Relaxed point defects in GaAl3N4 (Pm)

Each is one defect in a periodic cell, named by the atoms that it adds and removes. Nearby atoms may have rearranged, and its site needn't be the most stable one. Unless it was free, the lattice is the bulk crystal's, which may come from another functional.

One interstitial Ni atom (Al24Ga8N32Ni, charge +4), loosely relaxed in r2SCAN:
65
Lattice="-5.0348 6.2501 -5.4107 -5.0348 -6.2501 -5.4107 -5.0419 6.2501 5.4104" pbc="T T T"
N -8.161 -1.544 -8.119
Al -10.084 1.598 -8.122
N -8.1 1.645 -8.094
Ni -6.81 3.136 -7.218
N -10.661 1.559 -6.36
N -10.661 4.714 -6.36
Al -7.567 -1.586 -6.332
Al -12.56 4.696 -6.317
Al -7.69 1.363 -6.214
Al -7.69 4.911 -6.214
N -8.026 3.137 -5.521
Ga -5.012 -0.051 -5.385
Ga -10.1 3.135 -5.434
N -8.152 -0.111 -5.348
Al -7.54 -3.113 -3.591
N -5.627 -3.113 -3.597
Al -7.536 -0.021 -3.576
N -5.624 0.006 -3.572
Al -12.568 3.136 -3.59
N -10.657 3.137 -3.594
Al -7.51 3.137 -3.606
N -5.632 3.137 -3.555
Al -12.564 6.236 -3.607
N -10.693 6.259 -3.572
Al -7.536 6.296 -3.576
N -5.622 6.267 -3.574
N -8.159 1.566 -2.779
N -8.159 4.709 -2.779
Al -10.002 7.762 -2.75
N -8.146 -1.563 -2.685
Al -5.048 -1.573 -2.712
N -3.066 -1.62 -2.683
Al -10.055 1.577 -2.748
Al -5.02 1.574 -2.706
N -3.127 1.568 -2.708
Al -10.054 4.696 -2.748
Al -5.018 4.7 -2.707
N -8.145 7.838 -2.685
N -10.724 1.552 -0.985
Al -7.575 1.56 -0.993
N -10.723 4.722 -0.985
Al -7.575 4.715 -0.993
N -10.793 7.926 -1.003
N -10.794 10.851 -1.003
N -5.694 1.583 -0.945
Al -2.533 1.61 -0.921
N -5.694 4.691 -0.947
Al -7.525 7.829 -0.905
N -8.177 3.138 -0.16
Ga -10.123 3.137 -0.053
Ga -5.031 3.138 -0.074
N -8.122 0.016 -0.012
Ga -5.074 0.046 0.011
Ga -10.054 0.073 0.023
N -3.095 3.137 0.024
Ga -5.074 6.225 0.011
N -8.121 6.26 -0.013
N -8.067 9.388 0.007
N -3.117 0.134 0.063
Ga -9.973 9.389 0.095
Al -7.683 3.137 1.55
Al -7.53 6.288 1.802
N -5.659 6.265 1.838
N -5.738 3.137 1.937
Al -4.967 4.763 2.661

One interstitial Ni atom (Al24Ga8N32Ni), loosely relaxed in r2SCAN:
65
Lattice="-5.0348 6.2501 -5.4107 -5.0348 -6.2501 -5.4107 -5.0419 6.2501 5.4104" pbc="T T T"
N -8.177 -1.564 -8.134
Al -10.095 1.569 -8.134
N -8.2 1.554 -8.115
N -10.73 1.609 -6.373
Al -7.567 -1.563 -6.338
Al -7.544 1.58 -6.336
Al -12.589 4.686 -6.298
N -10.717 4.685 -6.342
Al -7.571 4.686 -6.315
Ga -9.999 0.114 -5.487
Ga -5.038 -6.234 -5.403
Ga -5.063 -3.121 -5.406
N -8.081 0.015 -5.419
Ga -5.062 -0.009 -5.405
Ga -10.078 3.141 -5.399
N -8.12 3.12 -5.41
Ga -5.04 3.108 -5.404
N -13.156 6.25 -5.407
Ga -10.077 6.229 -5.398
N -5.68 -3.12 -3.565
Al -7.573 0.002 -3.591
N -5.679 -0.01 -3.565
N -10.713 3.128 -3.563
Al -7.57 3.125 -3.601
N -5.672 3.11 -3.579
N -10.712 6.244 -3.562
Al -7.569 6.248 -3.601
Al -12.61 6.255 -3.598
N -5.672 6.263 -3.581
Al -5.04 4.688 -2.767
N -8.155 -1.563 -2.682
Al -5.07 -1.564 -2.698
N -3.185 -1.563 -2.677
Al -10.078 1.585 -2.696
N -8.181 1.566 -2.71
Al -5.057 1.551 -2.728
N -3.162 1.564 -2.706
Al -10.099 4.686 -2.713
N -8.208 4.686 -2.734
Al -10.078 7.787 -2.691
N -8.18 7.806 -2.709
N -5.704 4.703 -1.086
N -5.695 1.508 -0.968
N -10.728 4.686 -0.951
Al -2.505 1.539 -0.928
N -10.712 1.566 -0.943
Al -7.582 1.562 -0.91
Al -7.61 4.688 -0.942
N -10.714 7.803 -0.938
Al -7.582 7.811 -0.91
N -10.726 10.939 -0.889
Ga -4.954 2.997 -0.093
N -3.085 0.002 0.002
N -8.155 3.112 -0.005
N -3.04 3.104 -0.013
N -8.155 6.261 -0.005
N -8.123 9.373 0.003
Ni -5.949 4.655 0.817
Al -7.604 3.124 1.828
Al -2.54 3.12 1.819
Al -7.6 6.245 1.822
Al -7.576 9.367 1.811
N -5.678 6.294 1.937
N -5.683 3.079 1.962
Al -4.992 4.688 2.822

One interstitial Ni atom (Al24Ga8N32Ni, charge -2), loosely relaxed in r2SCAN:
65
Lattice="-5.0348 6.2501 -5.4107 -5.0348 -6.2501 -5.4107 -5.0419 6.2501 5.4104" pbc="T T T"
N -8.224 -1.581 -8.215
N -8.177 1.516 -8.091
Al -10.11 1.574 -8.113
N -10.696 4.666 -6.386
Al -7.775 -1.565 -6.35
Al -7.548 1.516 -6.288
N -10.69 1.578 -6.34
Al -12.58 4.683 -6.336
Al -7.536 4.678 -6.29
Ga -5.037 -6.2 -5.404
N -8.172 0.012 -5.369
Ga -10.06 3.131 -5.43
N -8.095 3.105 -5.404
Ga -5.035 3.083 -5.404
Ga -10.043 6.196 -5.428
N -8.093 6.234 -5.398
Ga -5.253 -2.994 -5.332
Ga -5.082 -0.198 -5.348
Al -7.625 0.008 -3.572
N -10.699 3.116 -3.589
Al -7.577 3.105 -3.592
N -5.681 3.114 -3.559
Al -12.599 6.229 -3.613
N -10.705 6.239 -3.595
Al -7.569 6.25 -3.6
N -5.675 6.261 -3.573
N -5.78 0.045 -3.508
N -5.917 -3.2 -3.413
Al -5.076 -1.599 -2.826
Al -5.035 4.695 -2.778
N -8.224 -1.538 -2.677
Al -5.032 1.539 -2.738
Al -10.097 1.595 -2.658
N -8.213 1.582 -2.676
N -3.131 1.57 -2.73
Al -10.126 4.678 -2.698
N -8.191 4.677 -2.737
N -8.22 7.745 -2.679
N -3.087 -1.574 -2.632
Al -10.076 7.737 -2.637
N -11.009 4.733 -1.1
N -5.566 1.449 -0.998
Al -7.402 4.691 -1.025
N -5.531 4.766 -1.014
Al -7.451 1.517 -0.934
N -10.767 1.601 -0.916
Al -2.589 1.583 -0.896
N -10.704 7.735 -0.878
Al -7.537 7.819 -0.925
N -10.699 10.943 -0.879
N -8.112 0.002 -0.012
N -7.356 3.069 -0.009
Ga -5.252 3.091 0.016
N -3.204 3.113 0.015
N -7.961 6.288 -0.017
Ga -5.073 6.289 0.036
N -8.114 9.373 -0.019
Ni -8.613 4.46 0.748
Al -2.7 3.104 1.842
Al -7.519 6.268 1.842
Al -7.561 9.371 1.786
Al -7.431 3.021 1.891
N -5.644 6.258 1.905
N -5.559 3.092 2.009
Al -5.054 4.696 2.772

One interstitial Ni atom (Al24Ga8N32Ni, charge -1, atomic moments summing to 0.7 μB), loosely relaxed in r2SCAN:
65
Lattice="-5.0348 6.2501 -5.4107 -5.0348 -6.2501 -5.4107 -5.0419 6.2501 5.4104" pbc="T T T"
N -8.205 -1.58 -8.179
N -8.182 1.517 -8.098
Al -10.101 1.556 -8.106
N -10.708 4.672 -6.365
Al -7.7 -1.566 -6.343
Al -7.564 1.531 -6.299
N -10.701 1.563 -6.339
Al -12.592 4.676 -6.326
Al -7.545 4.677 -6.288
Ga -5.035 -6.223 -5.4
Ga -5.084 -0.103 -5.375
N -8.154 0.001 -5.385
Ga -10.068 3.123 -5.42
N -8.105 3.106 -5.401
Ga -5.037 3.097 -5.403
N -13.151 6.233 -5.417
Ga -10.051 6.213 -5.418
N -8.097 6.242 -5.399
Ga -5.213 -3.03 -5.345
Al -7.611 -0.005 -3.584
N -10.7 3.115 -3.579
Al -7.571 3.102 -3.595
N -5.673 3.113 -3.558
Al -12.602 6.227 -3.61
N -10.706 6.243 -3.586
Al -7.566 6.249 -3.598
N -5.671 6.247 -3.563
N -5.748 0.033 -3.52
N -5.842 -3.191 -3.45
Al -5.081 -1.589 -2.762
Al -5.03 4.684 -2.753
N -8.211 -1.555 -2.685
Al -5.033 1.547 -2.722
Al -10.083 1.585 -2.674
N -8.2 1.562 -2.699
N -3.131 1.572 -2.71
Al -10.11 4.681 -2.714
N -8.19 4.676 -2.739
Al -10.074 7.757 -2.662
N -8.209 7.765 -2.688
N -3.109 -1.573 -2.628
N -10.91 4.722 -1.058
N -5.606 1.49 -0.973
Al -7.437 4.676 -1.023
N -5.576 4.723 -0.984
Al -7.493 1.5 -0.941
N -10.73 1.598 -0.915
Al -2.558 1.575 -0.893
N -10.719 7.77 -0.907
Al -7.549 7.82 -0.92
N -10.706 10.938 -0.901
N -7.629 3.044 -0.029
Ga -5.17 3.094 0.012
N -3.154 3.116 0.01
N -8.029 6.294 -0.018
Ga -5.062 6.269 0.03
N -8.118 9.37 -0.008
Ni -8.619 4.522 0.788
Al -2.65 3.105 1.835
Al -7.562 9.37 1.796
Al -7.457 3.019 1.876
N -5.588 3.097 1.938
Al -7.521 6.282 1.851
N -5.647 6.255 1.891
Al -5.052 4.689 2.749

One interstitial Ni atom (Al24Ga8N32Ni, charge +1, atomic moments summing to 0.9 μB), loosely relaxed in r2SCAN:
65
Lattice="-5.0348 6.2501 -5.4107 -5.0348 -6.2501 -5.4107 -5.0419 6.2501 5.4104" pbc="T T T"
N -8.175 -1.552 -8.131
Al -10.088 1.577 -8.142
N -8.192 1.555 -8.116
N -10.722 1.617 -6.381
N -10.71 4.698 -6.354
Al -7.54 -1.551 -6.348
Al -7.528 1.594 -6.343
Al -12.581 4.698 -6.305
Al -7.564 4.698 -6.32
Ga -9.948 0.171 -5.479
Ga -5.03 -6.228 -5.402
Ga -5.053 -3.115 -5.417
N -8.059 0.022 -5.423
Ga -5.053 0.01 -5.417
N -8.113 3.13 -5.424
Ga -5.031 3.125 -5.402
Ga -10.07 3.158 -5.409
Ga -10.069 6.238 -5.41
Al -7.547 -3.117 -3.592
N -5.658 -3.11 -3.574
Al -7.547 0.013 -3.593
N -5.658 0.005 -3.575
N -10.71 3.126 -3.575
Al -7.569 3.131 -3.618
N -5.671 3.126 -3.575
Al -12.605 6.262 -3.608
N -10.709 6.268 -3.576
Al -7.568 6.266 -3.618
N -5.67 6.27 -3.576
N -8.213 4.698 -2.768
Al -5.036 4.698 -2.773
N -8.148 -1.552 -2.697
Al -5.057 -1.552 -2.706
N -3.168 -1.552 -2.69
Al -10.071 1.588 -2.705
N -8.178 1.57 -2.72
Al -5.052 1.568 -2.732
N -3.157 1.589 -2.705
Al -10.103 4.697 -2.737
Al -10.072 7.807 -2.704
N -8.178 7.825 -2.719
N -5.722 4.701 -1.059
N -5.687 1.529 -0.971
N -10.7 1.569 -0.954
N -10.703 4.697 -0.964
Al -7.67 4.7 -0.992
N -10.7 7.826 -0.953
Al -7.576 1.57 -0.918
Al -2.492 1.551 -0.932
Al -7.576 7.827 -0.917
N -10.718 10.949 -0.901
Ga -4.908 2.973 -0.07
N -8.117 0.011 -0.004
N -3.078 0.017 -0.012
N -8.132 3.133 -0.011
N -3.022 3.125 -0.013
N -8.134 6.265 -0.01
N -8.118 9.386 -0.004
Ni -6.043 4.692 0.765
Al -7.635 3.116 1.835
Al -7.635 6.278 1.833
Al -7.571 9.384 1.802
N -5.679 3.128 1.896
N -5.678 6.265 1.891
Al -4.973 4.697 2.823

One interstitial Ni atom (Al24Ga8N32Ni, charge +3, atomic moments summing to 1 μB), loosely relaxed in r2SCAN:
65
Lattice="-5.0348 6.2501 -5.4107 -5.0348 -6.2501 -5.4107 -5.0419 6.2501 5.4104" pbc="T T T"
N -8.159 -1.539 -8.121
Al -10.074 1.595 -8.122
N -8.102 1.639 -8.094
Ni -6.781 3.127 -7.21
N -10.668 1.561 -6.362
N -10.666 4.712 -6.361
Al -7.561 -1.588 -6.33
Al -12.563 4.696 -6.317
Al -7.688 4.906 -6.259
Al -7.638 1.359 -6.217
N -8.019 3.135 -5.521
N -8.155 -0.106 -5.353
Ga -10.084 3.135 -5.439
Al -7.539 -3.113 -3.593
N -5.628 -3.112 -3.591
Al -7.537 -0.014 -3.58
N -5.639 0.013 -3.574
Al -12.572 3.143 -3.595
N -10.66 3.138 -3.598
Al -7.516 3.141 -3.612
N -5.636 3.14 -3.557
Al -12.57 6.25 -3.609
N -10.694 6.258 -3.57
Al -7.536 6.291 -3.583
N -5.625 6.268 -3.574
N -8.165 1.57 -2.772
N -8.161 4.709 -2.773
N -8.147 -1.56 -2.689
Al -5.051 -1.55 -2.722
N -3.115 -1.562 -2.714
Al -10.062 1.578 -2.743
Al -5.026 1.574 -2.709
N -3.129 1.581 -2.713
Al -10.061 4.694 -2.738
Al -5.019 4.7 -2.708
Al -10.009 7.758 -2.723
N -8.145 7.836 -2.692
N -10.722 1.549 -0.979
Al -7.575 1.563 -0.982
N -10.72 4.704 -0.977
Al -7.572 4.715 -0.983
N -10.735 7.837 -0.953
N -10.776 10.873 -0.991
N -5.693 1.582 -0.945
Al -2.53 1.609 -0.924
N -5.689 4.687 -0.948
Al -7.53 7.826 -0.908
Ga -10.122 3.132 -0.052
N -8.168 3.138 -0.142
Ga -10.065 0.044 0.009
N -8.122 0.015 -0.014
Ga -5.073 0.043 0.012
Ga -5.039 3.134 -0.049
N -3.096 3.134 0.023
Ga -10.056 6.222 0.008
Ga -5.076 6.23 0.007
N -8.109 6.258 -0.018
N -8.073 9.388 0.003
N -3.115 0.122 0.052
Ga -9.988 9.366 0.081
Al -7.698 3.171 1.583
Al -7.548 6.289 1.794
N -5.664 6.267 1.838
N -5.727 3.138 1.933
Al -4.974 4.763 2.667

One interstitial Ni atom (Al60Ga20N80Ni, charge +2, atomic moments summing to 1.9 μB), relaxed in r2SCAN:
161
Lattice="0 12.5002 0 -10.0731 6.2501 -5.4109 -5.0455 6.2501 10.8209" pbc="T T T"
Ga -10.068 6.26 -5.398
Ga -10.068 15.614 -5.398
Al -7.576 6.246 -3.608
N -10.695 9.379 -3.569
Al -7.56 9.374 -3.607
N -10.695 12.496 -3.569
Al -7.56 12.501 -3.607
N -10.702 15.62 -3.566
Al -7.576 15.63 -3.608
N -10.703 18.754 -3.566
Al -5.054 4.688 -2.706
Al -10.073 7.816 -2.717
N -8.171 7.817 -2.723
Al -5.093 7.774 -2.689
Al -10.063 10.937 -2.716
N -8.158 10.938 -2.719
Al -5.056 10.938 -2.716
Al -10.073 14.059 -2.716
N -8.17 14.058 -2.723
Al -5.092 14.102 -2.689
Al -10.085 17.187 -2.715
N -8.187 17.188 -2.722
N -10.705 7.816 -0.954
N -10.697 10.937 -0.951
N -5.659 10.937 -0.955
N -10.704 14.057 -0.954
N -10.72 17.187 -0.952
N -5.683 4.687 -0.942
Al -2.528 4.687 -0.899
Al -7.574 7.818 -0.922
N -5.688 7.807 -0.928
Al -2.529 7.784 -0.867
Al -7.556 10.937 -0.917
Al -2.508 10.937 -0.893
Al -7.574 14.056 -0.922
N -5.688 14.067 -0.927
Al -2.529 14.09 -0.866
Al -7.574 17.187 -0.929
N -3.084 3.14 0.029
Ga -5.045 6.242 0.009
N -3.084 6.235 0.029
N -8.124 6.256 -0.027
Ga -10.065 9.375 -0.004
N -8.108 9.378 -0.002
Ga -5.041 9.373 0
N -3.076 9.373 -0.008
Ga -10.065 12.5 -0.004
N -8.108 12.496 -0.002
Ga -5.041 12.502 0.001
N -3.076 12.502 -0.008
Ga -10.082 15.625 -0.014
N -8.124 15.619 -0.027
Ga -5.045 15.633 0.009
Ga -10.082 18.75 -0.014
Al -2.524 3.131 1.829
Al -2.524 6.244 1.829
Al -7.574 6.271 1.763
N -10.694 9.376 1.842
Al -7.567 9.377 1.809
N -5.668 9.378 1.84
Al -2.529 9.375 1.812
Al -12.582 12.502 1.812
N -10.694 12.499 1.842
Al -7.567 12.498 1.809
N -5.668 12.497 1.841
Al -2.53 12.499 1.812
Al -12.617 15.62 1.8
N -10.722 15.61 1.829
Al -7.574 15.604 1.763
Al -12.618 18.757 1.8
N -10.722 18.765 1.828
Al -12.582 21.873 1.813
N -5.678 6.247 1.858
N -5.677 15.628 1.858
Al -10.137 17.188 2.646
N -8.236 17.188 2.581
Al -5.049 4.688 2.694
N -3.157 4.688 2.727
N -8.178 7.804 2.702
Al -5.04 7.821 2.684
N -3.142 7.811 2.7
N -13.202 10.938 2.698
Al -10.073 10.937 2.697
N -8.176 10.938 2.702
Al -5.044 10.938 2.696
N -3.144 10.937 2.696
N -13.232 14.051 2.692
Al -10.08 14.063 2.69
N -8.178 14.072 2.702
Al -5.04 14.054 2.684
N -3.143 14.063 2.7
N -13.221 17.188 2.691
N -13.233 20.325 2.692
Al -10.08 20.312 2.69
Al -7.693 17.188 4.296
N -10.696 17.188 4.444
Al -2.5 4.687 4.498
Al -7.555 7.824 4.489
N -5.675 7.829 4.452
Al -2.509 7.825 4.486
Al -12.59 10.938 4.505
N -10.708 10.938 4.461
Al -7.573 10.938 4.496
N -5.687 10.937 4.46
Al -2.531 10.937 4.492
N -5.676 14.046 4.452
Al -2.51 14.049 4.486
Al -12.603 14.062 4.49
N -10.704 14.067 4.459
Al -7.555 14.052 4.488
Al -12.605 17.188 4.485
N -5.723 17.187 4.495
Al -12.603 20.314 4.49
N -10.704 20.309 4.46
Ga -4.968 6.325 5.365
N -3.057 6.252 5.409
Ga -10.083 9.377 5.411
N -8.118 9.367 5.418
Ga -5.04 9.391 5.408
N -3.086 9.373 5.403
N -13.155 12.502 5.398
Ga -10.083 12.499 5.411
N -8.119 12.509 5.418
Ga -5.04 12.484 5.407
N -3.086 12.502 5.403
Ga -4.969 15.55 5.365
Ga -15.114 15.629 5.411
N -13.145 15.627 5.4
Ga -10.105 15.627 5.406
N -3.057 15.622 5.409
N -8.085 15.66 5.427
Ga -15.113 18.745 5.411
N -13.145 18.749 5.4
Ga -10.105 18.75 5.407
N -8.083 18.716 5.427
N -13.155 21.873 5.398
Ni -6.711 17.188 6.303
N -5.708 6.227 7.245
Al -7.575 9.412 7.227
N -10.724 12.487 7.247
Al -7.576 12.464 7.227
N -5.709 15.648 7.245
N -10.724 21.888 7.247
N -5.676 9.371 7.252
N -5.676 12.504 7.252
Al -7.695 15.46 7.32
N -10.682 15.614 7.257
N -10.682 18.761 7.258
Al -7.694 18.917 7.32
Al -5.051 7.825 8.116
N -8.196 10.938 8.125
Al -5.048 10.938 8.113
Al -5.051 14.051 8.116
N -8.151 17.188 8.076
N -8.236 13.971 8.172
Al -4.989 17.188 8.186
N -8.235 20.405 8.172
N -5.688 7.811 9.871
N -5.683 10.937 9.873
N -5.688 14.062 9.871
N -5.675 17.187 9.896

Fe in place of one Al atom (Al23FeGa8N32, charge -1, atomic moments summing to 3.7 μB), loosely relaxed in r2SCAN:
64
Lattice="-5.0348 6.2501 -5.4107 -5.0348 -6.2501 -5.4107 -5.0419 6.2501 5.4104" pbc="T T T"
N -8.229 -1.689 -8.072
Al -10.057 1.568 -8.121
N -8.197 1.684 -8.053
N -10.707 1.564 -6.353
N -10.702 4.69 -6.365
Al -7.567 -1.577 -6.343
Al -7.556 1.577 -6.319
Al -12.596 4.685 -6.346
Al -7.56 4.691 -6.333
Ga -10.067 -0.001 -5.419
N -8.105 -0.004 -5.42
Ga -10.069 3.131 -5.412
N -8.11 3.143 -5.397
N -5.66 -3.12 -3.573
Al -7.567 -0.001 -3.607
N -5.665 -0.002 -3.573
N -10.696 3.131 -3.568
Al -7.563 3.128 -3.597
N -5.671 3.116 -3.575
Fe -12.599 6.25 -3.589
N -10.55 6.272 -3.561
Al -7.574 6.251 -3.602
N -5.663 6.252 -3.567
N -8.177 -1.573 -2.739
Al -5.037 -1.562 -2.716
N -3.139 -1.542 -2.719
N -3.143 1.539 -2.721
Al -10.079 1.568 -2.716
N -8.18 1.567 -2.73
Al -5.041 1.561 -2.718
Al -10.075 4.702 -2.714
N -8.165 4.68 -2.702
Al -5.047 4.68 -2.708
Al -10.051 7.826 -2.709
N -8.145 7.826 -2.702
N -10.724 1.574 -0.96
N -5.679 1.564 -0.959
N -10.72 10.929 -0.959
Al -7.572 1.546 -0.922
Al -2.529 1.562 -0.924
N -10.715 4.687 -0.948
Al -7.566 4.682 -0.912
N -5.686 4.687 -0.938
N -10.705 7.818 -0.947
Al -7.553 7.814 -0.911
N -8.162 -0.019 -0.127
Ga -5.039 0.009 0.006
N -3.063 0.001 -0.014
Ga -10.077 3.123 -0.006
N -8.114 3.119 -0.007
Ga -5.039 3.12 -0.004
N -3.079 3.113 0.005
Ga -10.08 6.249 -0.009
N -8.115 6.25 -0.007
Ga -10.074 9.381 -0.001
N -8.11 9.373 -0.006
Al -7.566 3.135 1.811
N -5.66 3.13 1.842
Al -2.518 3.122 1.802
Al -7.561 6.249 1.802
N -5.659 6.253 1.839
Al -7.567 9.363 1.814
Al -5.04 4.689 2.695
Ga -5.044 6.253 5.398

Fe in place of one Al atom (Al23FeGa8N32, charge +1, atomic moments summing to 3.7 μB), relaxed in r2SCAN:
64
Lattice="-5.0348 6.2501 -5.4107 -5.0348 -6.2501 -5.4107 -5.0419 6.2501 5.4104" pbc="T T T"
N -8.175 -1.57 -8.121
Al -10.088 1.561 -8.13
N -8.186 1.562 -8.128
N -10.707 1.561 -6.365
N -10.706 4.696 -6.352
Al -7.558 -1.564 -6.329
Al -7.615 1.562 -6.333
Al -12.593 4.692 -6.324
Al -7.558 4.688 -6.33
Ga -5.031 -3.131 -5.407
N -8.111 -0.002 -5.415
Ga -10.075 3.125 -5.412
N -8.111 3.126 -5.416
N -13.141 6.249 -5.408
Al -7.552 -3.103 -3.613
N -5.658 -3.12 -3.564
Al -7.563 0.007 -3.603
N -5.66 0.008 -3.58
N -10.7 3.119 -3.573
Al -7.563 3.115 -3.604
N -5.66 3.116 -3.579
Al -12.632 6.245 -3.592
Al -7.551 6.225 -3.613
N -5.658 6.242 -3.565
N -10.7 6.219 -3.547
N -8.17 -1.557 -2.711
Al -5.039 -1.558 -2.714
N -3.141 -1.556 -2.711
Al -10.076 1.562 -2.713
N -8.175 1.561 -2.709
Al -5.034 1.562 -2.714
N -3.137 1.562 -2.709
Al -10.061 4.649 -2.698
N -8.17 4.679 -2.712
Al -5.039 4.681 -2.713
Fe -10.089 7.812 -2.717
N -8.154 7.811 -2.74
N -10.749 7.812 -0.966
N -10.704 1.562 -0.946
Al -7.561 1.562 -0.913
N -5.67 1.562 -0.941
Al -2.514 1.561 -0.916
N -10.711 4.68 -0.949
Al -7.559 4.682 -0.915
N -5.672 4.676 -0.94
Al -7.555 7.811 -0.904
N -10.711 10.943 -0.949
Ga -10.073 0.005 0.003
Ga -5.017 0.004 -0.019
N -3.071 -0.002 -0.002
N -8.107 3.125 0.002
Ga -5.017 3.119 -0.018
N -3.071 3.125 -0.004
Ga -10.067 6.219 -0.003
Ga -5.041 6.247 -0.002
N -8.117 6.252 -0.009
Ga -10.067 9.404 -0.003
N -8.117 9.371 -0.011
Al -7.599 3.128 1.819
Al -7.566 6.254 1.811
N -5.665 6.254 1.837
Al -7.566 9.37 1.81
N -5.666 3.154 1.864
Al -5.026 4.724 2.712

Fe in place of one Al atom (Al23FeGa8N32, charge +3, atomic moments summing to 1.9 μB), relaxed in r2SCAN:
64
Lattice="-5.0348 6.2501 -5.4107 -5.0348 -6.2501 -5.4107 -5.0419 6.2501 5.4104" pbc="T T T"
N -8.168 -1.557 -8.125
Al -10.098 1.562 -8.12
N -8.197 1.561 -8.124
N -10.731 1.562 -6.366
Al -7.558 -1.556 -6.332
Al -7.63 1.561 -6.342
Al -12.586 4.697 -6.319
N -10.699 4.7 -6.344
Al -7.559 4.68 -6.332
Ga -5.034 -6.234 -5.405
Ga -5.034 -3.143 -5.405
Ga -10.07 -0.001 -5.416
N -8.098 0.005 -5.421
Ga -10.069 3.125 -5.415
N -8.098 3.118 -5.422
N -13.141 6.252 -5.405
Al -7.564 -3.059 -3.636
N -5.685 -3.132 -3.557
Al -7.561 0.017 -3.607
N -5.658 0.006 -3.584
N -10.695 3.141 -3.578
Al -7.562 3.106 -3.607
N -5.658 3.117 -3.583
Al -7.563 6.182 -3.635
Al -12.676 6.26 -3.596
N -5.683 6.255 -3.557
N -10.661 6.333 -3.526
N -8.169 -1.554 -2.707
Al -5.041 -1.563 -2.712
N -3.132 -1.569 -2.714
Al -10.071 1.561 -2.715
N -8.177 1.561 -2.714
Al -5.025 1.561 -2.728
N -3.13 1.562 -2.714
Al -10.04 4.637 -2.671
N -8.169 4.677 -2.707
Al -5.041 4.686 -2.712
Fe -10.098 7.812 -2.709
N -8.302 7.812 -2.707
N -10.702 1.561 -0.952
N -5.679 1.561 -0.956
N -10.665 7.813 -1.048
Al -7.571 1.561 -0.923
Al -2.506 1.561 -0.927
N -10.713 4.684 -0.945
Al -7.551 4.676 -0.908
N -5.665 4.673 -0.933
N -10.714 10.939 -0.944
Al -7.564 7.812 -0.839
Ga -5.002 0.018 -0.073
Ga -5.002 3.104 -0.073
N -3.073 0.001 -0.007
N -8.106 3.122 0.005
N -3.074 3.123 -0.008
Ga -10.04 6.176 0.028
N -8.114 6.242 -0.001
Ga -10.04 9.447 0.029
N -8.114 9.382 -0.002
Al -7.642 3.113 1.814
Al -7.561 6.248 1.819
N -5.66 6.232 1.833
Al -7.561 9.375 1.819
N -5.628 3.04 1.884
Al -5.006 4.735 2.74

Fe in place of one Al atom (Al23FeGa8N32, charge -3, atomic moments summing to 2.4 μB), loosely relaxed in r2SCAN:
64
Lattice="-5.0348 6.2501 -5.4107 -5.0348 -6.2501 -5.4107 -5.0419 6.2501 5.4104" pbc="T T T"
Ga -10.039 0.001 -10.79
N -8.436 1.561 -8.387
N -8.203 -1.592 -8.137
Al -10.207 1.561 -8.14
Fe -7.321 1.563 -6.779
Al -7.543 -1.471 -6.35
N -10.779 1.561 -6.351
Al -7.542 4.595 -6.351
N -10.712 4.668 -6.372
Al -12.586 4.69 -6.306
Ga -5.005 -3.127 -5.379
Ga -10.041 0.023 -5.413
Ga -5.028 -0.022 -5.377
Ga -10.042 3.099 -5.413
Ga -5.028 3.146 -5.376
N -13.118 6.237 -5.386
N -8.155 -0.08 -5.327
N -8.156 3.204 -5.328
N -5.742 -3.096 -3.581
Al -7.58 0.004 -3.601
Al -7.581 3.12 -3.601
N -10.643 6.213 -3.624
Al -7.623 6.234 -3.627
N -5.741 6.218 -3.58
N -5.676 -0.004 -3.539
N -10.709 3.112 -3.542
N -5.677 3.128 -3.538
Al -12.567 6.291 -3.478
N -8.186 -1.561 -2.678
Al -5.057 -1.577 -2.715
N -3.169 -1.534 -2.726
Al -10.071 1.562 -2.694
N -8.176 1.562 -2.671
Al -5.047 1.562 -2.714
N -3.142 1.562 -2.716
Al -10.074 4.684 -2.708
N -8.185 4.685 -2.678
Al -5.056 4.7 -2.713
Al -10.192 7.812 -2.679
N -8.202 7.812 -2.749
N -5.664 1.561 -0.951
N -5.678 4.704 -0.959
N -10.691 1.562 -0.929
Al -7.553 1.563 -0.868
Al -2.505 1.561 -0.921
N -10.69 4.672 -0.939
Al -7.552 4.684 -0.895
N -10.437 7.812 -0.856
Al -7.644 7.812 -0.923
N -10.689 10.952 -0.938
N -3.053 -0.01 -0.052
N -3.053 3.132 -0.052
Ga -5.007 -0.026 -0.034
N -8.083 3.138 0.025
Ga -5.008 3.147 -0.034
N -8.093 6.229 0.02
N -8.093 9.395 0.019
Al -2.59 3.14 1.783
N -5.609 3.16 1.787
Al -7.563 6.246 1.817
Al -7.564 9.378 1.816
Al -7.533 3.082 1.933
N -5.673 6.261 1.869
Al -5.04 4.689 2.703
